Relaxed structures from a DFT study of the etch step HCl(g) → Cl (on 2 In) + H (on 1 O) (HCl splitting its H-Cl bond, starting over In and O) on bare bixbyite In2O3(111)

They can include metastable forms, forms that only their symmetry keeps from distorting, and reference structures, such as a clean host or a free molecule. Many lattices were held, and may come from another functional. Learned potentials proposed many of the starting structures, and made any amorphous part.

A slab (1 Cl, 1 H, 48 In and 72 O atoms), relaxed in r2SCAN+rVV10 with the first 40 atoms held:
122
Lattice="14.3236 0 0 -7.1618 12.4046 0 0 0 25" pbc="T T F"
O -0.072 6.263 6
O 1.769 9.211 6
O -1.705 9.331 6
O 3.417 6.011 6.369
O -3.668 6.436 6.37
O 0.243 12.359 6.369
O 10.505 0.03 6.508
O 8.788 2.981 6.468
O 1.933 3.287 6.508
O 5.347 3.3 6.468
O 7.343 6.12 6.468
O 9.039 9.083 6.508
In -0.003 8.268 6.784
In 6.966 1.944 6.857
In 9.152 5.06 6.857
In 5.36 5.396 6.857
In -1.804 5.543 6.966
In 3.259 8.071 6.965
In -1.463 11.191 6.966
In 10.611 2.016 7.104
In 3.6 2.203 7.105
In 1.517 5.307 7.093
In 7.267 8.181 7.105
In -3.327 8.433 7.094
In 1.802 11.065 7.093
In 0.326 2.225 7.333
In -5.4 11.005 7.333
In 5.066 11.575 7.333
O 1.904 0.682 7.372
O 12.775 1.308 7.37
O 6.798 10.41 7.373
O 5.116 0.781 7.595
O 11.085 4.04 7.595
O 5.277 7.579 7.595
O -0.346 4.232 7.854
O 3.665 9.989 7.854
O -3.326 10.585 7.854
O 1.596 7.308 8.069
O -1.633 7.364 8.07
O 0.03 10.133 8.069
O 7.209 2.214 8.958
O 5.449 5.048 8.963
O 8.804 5.172 8.956
O 10.524 1.818 9.239
O 3.476 2.387 9.239
O 7.489 8.206 9.24
O 1.925 4.868 9.389
O -3.924 8.294 9.367
O 1.978 11.642 9.355
O 0.284 1.971 9.489
O -5.604 11.142 9.483
O 5.287 11.677 9.479
In 2.052 0.835 9.821
In 5.361 1.278 9.785
In 10.53 3.99 9.765
In 5.6 7.108 9.75
In 6.853 10.217 9.819
In 12.559 1.335 9.908
In -0.008 4.127 9.995
In 7.158 4.146 9.986
In -3.58 10.334 9.976
In 3.572 10.349 9.982
In 1.742 6.929 10.133
In -2.048 7.438 10.121
In 0.301 10.458 10.137
In 8.696 1.156 10.161
In 3.786 4.278 10.215
In 8.973 6.978 10.203
O -0.308 6.28 10.504
O 1.921 9.003 10.524
O -1.591 9.521 10.471
O -1.941 3.372 10.639
O 5.186 9.015 10.567
O -3.26 12.374 10.59
O 10.858 5.881 10.731
O 3.804 6.452 10.74
O 6.825 0.062 10.753
O 5.509 3.123 11.008
O 8.866 3.278 10.991
O 7.095 6.084 11.008
O 1.655 0.936 11.879
O 7.077 10.56 11.909
O 12.651 0.873 11.995
O 0.332 4.029 12.127
O -3.849 10.103 12.108
O 3.608 10.69 12.127
O 9.06 0.772 12.213
O 3.235 4.224 12.383
O 9.197 7.5 12.367
O 0.34 10.231 12.46
In -0.326 6.049 12.649
O 1.543 6.983 12.633
O -1.916 7.586 12.61
In -1.768 9.67 12.618
In 2.101 9.16 12.702
In 5.36 9.501 12.768
In -1.553 2.95 12.91
In 10.724 6.074 12.869
In 3.684 6.246 12.875
In -3.791 12.253 12.872
In 7.183 0.025 12.961
In 1.806 2.745 13.023
In 8.626 9.493 12.998
In 0.055 0.041 13.084
In 10.894 0.185 13.122
In 8.951 2.888 13.092
In 5.193 3.191 13.119
In 7.354 6.317 13.114
O 6.997 2.138 13.507
O -1.937 4.982 13.483
O 8.978 4.985 13.518
O 5.528 5.289 13.51
O 3.821 8.234 13.484
O -1.846 11.583 13.462
O 3.664 1.838 13.629
O 6.922 8.323 13.617
O 10.88 2.264 13.664
O 0.062 1.99 13.979
O -5.471 11.364 13.954
O 5.44 11.417 14.097
Cl 1.966 11.593 14.82
H 5.455 11.317 15.057

A slab (1 Cl, 1 H, 48 In and 72 O atoms), relaxed in r2SCAN+rVV10 with the first 40 atoms held:
122
Lattice="14.3236 0 0 -7.1618 12.4046 0 0 0 25" pbc="T T F"
O -0.072 6.263 6
O 1.769 9.211 6
O -1.705 9.331 6
O 3.417 6.011 6.369
O -3.668 6.436 6.37
O 0.243 12.359 6.369
O 10.505 0.03 6.508
O 8.788 2.981 6.468
O 1.933 3.287 6.508
O 5.347 3.3 6.468
O 7.343 6.12 6.468
O 9.039 9.083 6.508
In -0.003 8.268 6.784
In 6.966 1.944 6.857
In 9.152 5.06 6.857
In 5.36 5.396 6.857
In -1.804 5.543 6.966
In 3.259 8.071 6.965
In -1.463 11.191 6.966
In 10.611 2.016 7.104
In 3.6 2.203 7.105
In 1.517 5.307 7.093
In 7.267 8.181 7.105
In -3.327 8.433 7.094
In 1.802 11.065 7.093
In 0.326 2.225 7.333
In -5.4 11.005 7.333
In 5.066 11.575 7.333
O 1.904 0.682 7.372
O 12.775 1.308 7.37
O 6.798 10.41 7.373
O 5.116 0.781 7.595
O 11.085 4.04 7.595
O 5.277 7.579 7.595
O -0.346 4.232 7.854
O 3.665 9.989 7.854
O -3.326 10.585 7.854
O 1.596 7.308 8.069
O -1.633 7.364 8.07
O 0.03 10.133 8.069
O 7.215 2.204 8.963
O 5.458 5.052 8.961
O 8.8 5.177 8.953
O 10.527 1.823 9.239
O 3.471 2.379 9.248
O 7.492 8.199 9.232
O 1.975 11.641 9.347
O 1.924 4.863 9.398
O -3.926 8.294 9.366
O 0.293 1.985 9.488
O -5.604 11.151 9.477
O 5.289 11.685 9.483
In 10.511 4.001 9.748
In 2.036 0.831 9.844
In 5.365 1.267 9.794
In 5.602 7.126 9.761
In 6.847 10.202 9.812
In 12.563 1.345 9.881
In -0.003 4.131 9.986
In 7.162 4.141 9.987
In -3.593 10.334 9.981
In 3.57 10.34 9.987
In 1.744 6.926 10.132
In -2.048 7.44 10.122
In 0.3 10.459 10.138
In 8.709 1.145 10.182
In 3.805 4.284 10.191
In 8.969 6.981 10.205
O -0.309 6.258 10.518
O 1.9 8.99 10.509
O -1.599 9.525 10.465
O -1.946 3.413 10.593
O 5.183 9.025 10.584
O -3.283 12.387 10.621
O 10.858 5.885 10.731
O 3.805 6.453 10.725
O 6.833 0.063 10.776
O 5.511 3.119 11.003
O 8.871 3.279 10.992
O 7.096 6.08 11.009
O 1.578 0.938 11.924
O 7.147 10.501 11.865
O 12.729 0.998 11.975
O -3.846 10.094 12.116
O 3.534 10.69 12.1
O 9.115 0.778 12.233
O 0.297 3.953 12.171
O 3.254 4.247 12.351
O 9.203 7.496 12.364
O 0.332 10.21 12.455
O 1.551 6.957 12.627
O -1.913 7.587 12.608
In -1.766 9.678 12.616
In -0.321 6.059 12.658
In 2.102 9.154 12.686
In -1.648 3.004 12.799
In 1.87 2.761 12.935
In 10.721 6.086 12.867
In 3.719 6.269 12.862
In 5.355 9.597 12.869
In -3.798 12.237 12.888
In 7.226 0.009 12.996
In 8.633 9.473 13.019
In 8.966 2.873 13.094
In 5.221 3.191 13.112
In 7.358 6.322 13.117
In 7.146 12.325 13.076
In 10.963 0.147 13.183
O 7.008 2.137 13.506
O -1.93 4.995 13.488
O 8.987 4.98 13.514
O 5.535 5.282 13.511
O 3.82 8.242 13.479
O -1.842 11.595 13.459
O 3.659 1.85 13.619
O 6.924 8.316 13.624
O 10.9 2.272 13.683
O -5.463 11.369 13.96
O 5.441 11.451 13.983
O 0.096 2.006 14.101
Cl 1.841 11.65 14.841
H 0.049 1.962 15.064
